Relaxed crystal structures

Pb2CdTeO6 (C2/c), relaxed in r2SCAN+rVV10:
{"group": "C2/c", "cell": {"a": 10.049, "b": 5.692, "c": 10.186, "beta": 107.16}, "sites": [["Pb", "8f", 0.1284, 0.234, 0.6219], ["Cd", "4e", 0, 0.255, 0.25], ["Te", "4c", 0.25, 0.25, 0], ["O", "8f", 0.0984, 0.1991, 0.0785], ["O", "8f", 0.1549, 0.0498, 0.849], ["O", "8f", 0.1642, 0.4715, 0.4004]]}

Pb2CdTeO6 (P21/c), relaxed in r2SCAN+rVV10:
{"group": "P2_1/n", "cell": {"a": 5.993, "b": 5.672, "c": 8.19, "beta": 89.68}, "sites": [["Pb", "4e", 0.9942, 0.4938, 0.2411], ["Te", "2a", 0, 0, 0], ["Cd", "2d", 0, 0, 0.5], ["O", "4e", 0.0751, 1.0346, 0.2276], ["O", "4e", 0.7557, 0.792, 0.0576], ["O", "4e", 0.1896, 0.7256, 0.9765]]}

Pb3TeO6 (C2/c), relaxed in r2SCAN+rVV10:
{"group": "C2/c", "cell": {"a": 10.44, "b": 5.667, "c": 10.653, "beta": 105.18}, "sites": [["Pb", "8f", 0.1309, 0.2442, 0.6163], ["Pb", "4e", 0, 0.2446, 0.25], ["Te", "4c", 0.25, 0.25, 0], ["O", "8f", 0.0951, 0.1846, 0.0616], ["O", "8f", 0.1726, 0.0684, 0.8432], ["O", "8f", 0.1774, 0.4561, 0.4173]]}
